Relaxed structures from a DFT study of BCl3 adsorbed on bare Ge(100), with buckled dimers (p(2×2))

They can include metastable forms and reference structures, such as a clean host or a free molecule. Learned potentials proposed many of the starting structures, and made any amorphous part.

A slab (BCl3Ge56H16), relaxed in r2SCAN+rVV10 with the first 32 atoms held:
76
Lattice="11.3135 0 0 0 11.3135 0 0 0 31" pbc="T T F"
H 3.683 0.842 5.007
H 9.322 0.855 5
H 4.815 1.974 5.007
H 10.459 1.992 5
H 0.855 3.665 5
H 6.498 3.683 5.007
H 1.992 4.802 5
H 7.63 4.815 5.007
H 3.665 6.511 5
H 9.34 6.498 5.007
H 4.802 7.649 5
H 10.472 7.63 5.007
H 0.842 9.34 5.007
H 6.511 9.322 5
H 1.974 10.472 5.007
H 7.649 10.459 5
Ge 2.828 0 5.938
Ge 8.485 0 5.938
Ge 0 2.828 5.938
Ge 5.657 2.828 5.938
Ge 2.828 5.657 5.938
Ge 8.485 5.657 5.938
Ge 0 8.485 5.938
Ge 5.657 8.485 5.938
Ge 1.414 1.414 7.353
Ge 7.071 1.414 7.353
Ge 4.243 4.243 7.353
Ge 9.899 4.243 7.353
Ge 1.414 7.071 7.353
Ge 7.071 7.071 7.353
Ge 4.243 9.899 7.353
Ge 9.899 9.899 7.353
Ge 11.302 0.009 8.761
Ge 8.508 2.788 8.761
Ge 2.785 2.876 8.755
Ge 5.643 5.66 8.764
Ge 11.31 5.671 8.769
Ge 2.872 8.429 8.752
Ge 8.45 8.527 8.768
Ge 5.697 11.295 8.75
Ge 4.251 1.43 10.037
Ge 7.075 4.216 10.106
Ge 9.878 7.115 10.128
Ge 1.417 9.841 10.064
Ge 9.895 1.394 10.248
Ge 1.392 4.28 10.246
Ge 4.264 7.048 10.261
Ge 7.072 9.922 10.277
Ge 2.871 11.28 11.348
Ge 5.603 2.829 11.499
Ge 8.479 5.643 11.487
Ge 11.287 8.537 11.539
Ge 11.274 2.862 11.662
Ge 2.792 5.693 11.723
Ge 5.667 8.48 11.711
Ge 8.506 0.001 11.761
Ge 1.515 1.351 12.781
Ge 4.075 9.851 13.01
Ge 7.124 1.6 13.07
Ge 4.207 4.178 13.084
Ge 9.766 4.236 13.076
Ge 7.232 7.118 13.07
Ge 1.456 7.27 13.091
Ge 9.912 9.81 13.17
Ge 5.046 0.602 13.836
Ge 6.379 4.983 13.893
Ge 10.638 6.382 13.853
Ge 0.733 10.761 14.089
Ge 3.213 2.252 14.272
Ge 8.075 3.279 14.702
Ge 8.932 8.049 14.702
Ge 2.446 8.943 14.717
Cl 1.024 3.819 15.949
B 2.149 2.398 16.085
Cl 0.852 0.715 16.163
Cl 3.097 2.281 17.594

A slab (BCl3Ge56H16), relaxed in r2SCAN+rVV10 with the first 32 atoms held:
76
Lattice="11.3135 0 0 0 11.3135 0 0 0 31" pbc="T T F"
H 3.683 0.842 5.007
H 9.322 0.855 5
H 4.815 1.974 5.007
H 10.459 1.992 5
H 0.855 3.665 5
H 6.498 3.683 5.007
H 1.992 4.802 5
H 7.63 4.815 5.007
H 3.665 6.511 5
H 9.34 6.498 5.007
H 4.802 7.649 5
H 10.472 7.63 5.007
H 0.842 9.34 5.007
H 6.511 9.322 5
H 1.974 10.472 5.007
H 7.649 10.459 5
Ge 2.828 0 5.938
Ge 8.485 0 5.938
Ge 0 2.828 5.938
Ge 5.657 2.828 5.938
Ge 2.828 5.657 5.938
Ge 8.485 5.657 5.938
Ge 0 8.485 5.938
Ge 5.657 8.485 5.938
Ge 1.414 1.414 7.353
Ge 7.071 1.414 7.353
Ge 4.243 4.243 7.353
Ge 9.899 4.243 7.353
Ge 1.414 7.071 7.353
Ge 7.071 7.071 7.353
Ge 4.243 9.899 7.353
Ge 9.899 9.899 7.353
Ge 0.001 0.003 8.762
Ge 8.529 2.785 8.759
Ge 2.787 2.874 8.756
Ge 0.004 5.648 8.764
Ge 5.635 5.673 8.756
Ge 2.869 8.445 8.767
Ge 8.444 8.522 8.755
Ge 5.669 11.306 8.761
Ge 4.219 1.436 10.081
Ge 7.091 4.239 10.062
Ge 9.886 7.109 10.091
Ge 1.434 9.876 10.101
Ge 7.052 9.909 10.249
Ge 9.925 1.388 10.254
Ge 1.4 4.262 10.256
Ge 4.254 7.047 10.271
Ge 5.67 2.839 11.446
Ge 8.488 5.643 11.446
Ge 2.837 0.009 11.486
Ge 0.03 8.466 11.492
Ge 0.023 2.805 11.704
Ge 2.801 5.669 11.733
Ge 5.665 8.48 11.715
Ge 8.531 11.257 11.697
Ge 7.043 1.44 12.977
Ge 4.179 4.07 13.036
Ge 9.864 4.32 12.964
Ge 7.271 7.138 13.047
Ge 1.56 1.429 13.084
Ge 1.386 7.193 13.079
Ge 9.878 9.703 13.086
Ge 4.08 9.827 13.069
Ge 6.235 5.09 13.818
Ge 0.702 10.586 13.844
Ge 4.907 0.656 13.867
Ge 7.981 3.345 14.205
Ge 10.726 6.245 14.229
Ge 3.256 2.398 14.695
Ge 8.925 8.034 14.741
Ge 2.377 8.884 14.668
B 8.48 2.951 16.153
Cl 0.046 5.394 16.171
Cl 9.547 1.605 16.473
Cl 7.863 3.915 17.462

A slab (BCl3Ge56H16), relaxed in r2SCAN+rVV10 with the first 32 atoms held:
76
Lattice="11.3135 0 0 0 11.3135 0 0 0 31" pbc="T T F"
H 3.683 0.842 5.007
H 9.322 0.855 5
H 4.815 1.974 5.007
H 10.459 1.992 5
H 0.855 3.665 5
H 6.498 3.683 5.007
H 1.992 4.802 5
H 7.63 4.815 5.007
H 3.665 6.511 5
H 9.34 6.498 5.007
H 4.802 7.649 5
H 10.472 7.63 5.007
H 0.842 9.34 5.007
H 6.511 9.322 5
H 1.974 10.472 5.007
H 7.649 10.459 5
Ge 2.828 0 5.938
Ge 8.485 0 5.938
Ge 0 2.828 5.938
Ge 5.657 2.828 5.938
Ge 2.828 5.657 5.938
Ge 8.485 5.657 5.938
Ge 0 8.485 5.938
Ge 5.657 8.485 5.938
Ge 1.414 1.414 7.353
Ge 7.071 1.414 7.353
Ge 4.243 4.243 7.353
Ge 9.899 4.243 7.353
Ge 1.414 7.071 7.353
Ge 7.071 7.071 7.353
Ge 4.243 9.899 7.353
Ge 9.899 9.899 7.353
Ge 11.297 0.022 8.755
Ge 8.525 2.788 8.767
Ge 2.783 2.87 8.756
Ge 0.009 5.653 8.765
Ge 5.654 5.656 8.762
Ge 2.872 8.442 8.759
Ge 8.448 8.525 8.755
Ge 5.664 11.301 8.761
Ge 4.221 1.438 10.081
Ge 7.095 4.223 10.101
Ge 9.861 7.084 10.091
Ge 1.418 9.88 10.062
Ge 7.061 9.918 10.249
Ge 9.924 1.403 10.27
Ge 1.395 4.256 10.256
Ge 4.269 7.046 10.253
Ge 0.014 8.483 11.445
Ge 2.818 11.3 11.446
Ge 5.647 2.82 11.485
Ge 8.505 5.626 11.492
Ge 11.301 2.856 11.734
Ge 2.853 5.633 11.704
Ge 5.713 8.439 11.697
Ge 8.491 11.306 11.715
Ge 1.588 1.478 13.037
Ge 1.337 7.106 12.963
Ge 9.833 9.7 13.047
Ge 4.216 9.926 12.977
Ge 7.143 1.577 13.068
Ge 4.23 4.097 13.083
Ge 9.777 4.27 13.08
Ge 7.268 7.093 13.086
Ge 6.385 4.956 13.844
Ge 0.567 10.736 13.821
Ge 5 0.749 13.867
Ge 10.726 6.245 14.228
Ge 2.311 8.988 14.207
Ge 3.26 2.402 14.694
Ge 8.085 3.28 14.669
Ge 8.936 8.046 14.74
B 2.731 8.479 16.146
Cl 0.264 5.62 16.173
Cl 4.063 7.382 16.427
Cl 1.816 9.111 17.482

A slab (BCl3Ge56H16), relaxed in r2SCAN+rVV10 with the first 32 atoms held:
76
Lattice="11.3135 0 0 0 11.3135 0 0 0 31" pbc="T T F"
H 3.683 0.842 5.007
H 9.322 0.855 5
H 4.815 1.974 5.007
H 10.459 1.992 5
H 0.855 3.665 5
H 6.498 3.683 5.007
H 1.992 4.802 5
H 7.63 4.815 5.007
H 3.665 6.511 5
H 9.34 6.498 5.007
H 4.802 7.649 5
H 10.472 7.63 5.007
H 0.842 9.34 5.007
H 6.511 9.322 5
H 1.974 10.472 5.007
H 7.649 10.459 5
Ge 2.828 0 5.938
Ge 8.485 0 5.938
Ge 0 2.828 5.938
Ge 5.657 2.828 5.938
Ge 2.828 5.657 5.938
Ge 8.485 5.657 5.938
Ge 0 8.485 5.938
Ge 5.657 8.485 5.938
Ge 1.414 1.414 7.353
Ge 7.071 1.414 7.353
Ge 4.243 4.243 7.353
Ge 9.899 4.243 7.353
Ge 1.414 7.071 7.353
Ge 7.071 7.071 7.353
Ge 4.243 9.899 7.353
Ge 9.899 9.899 7.353
Ge 11.305 0.013 8.756
Ge 8.526 2.787 8.757
Ge 2.785 2.873 8.766
Ge 0.016 5.641 8.761
Ge 5.644 5.665 8.756
Ge 2.869 8.445 8.757
Ge 8.449 8.521 8.76
Ge 5.66 11.31 8.768
Ge 4.216 1.442 10.102
Ge 7.085 4.222 10.072
Ge 9.887 7.084 10.08
Ge 1.434 9.885 10.074
Ge 9.926 1.402 10.255
Ge 1.397 4.26 10.277
Ge 4.254 7.045 10.254
Ge 7.055 9.916 10.255
Ge 8.508 5.617 11.438
Ge 0.038 8.463 11.441
Ge 5.668 2.834 11.485
Ge 2.825 11.303 11.484
Ge 8.478 0.017 11.702
Ge 11.304 2.827 11.735
Ge 2.83 5.666 11.735
Ge 5.641 8.492 11.7
Ge 9.73 4.225 13.044
Ge 7.151 7.009 12.978
Ge 1.432 7.239 13.046
Ge 9.961 9.822 12.983
Ge 1.569 1.452 13.078
Ge 7.112 1.567 13.079
Ge 4.205 4.089 13.079
Ge 4.092 9.859 13.078
Ge 4.966 0.693 13.843
Ge 6.359 4.892 13.893
Ge 0.769 10.612 13.891
Ge 10.823 6.146 14.13
Ge 9.04 7.929 14.231
Ge 3.275 2.382 14.683
Ge 8.098 3.242 14.703
Ge 2.418 8.873 14.703
Cl 11.276 5.689 16.236
B 8.67 8.268 16.216
Cl 7.49 7.293 17.052
Cl 9.581 9.474 17.085
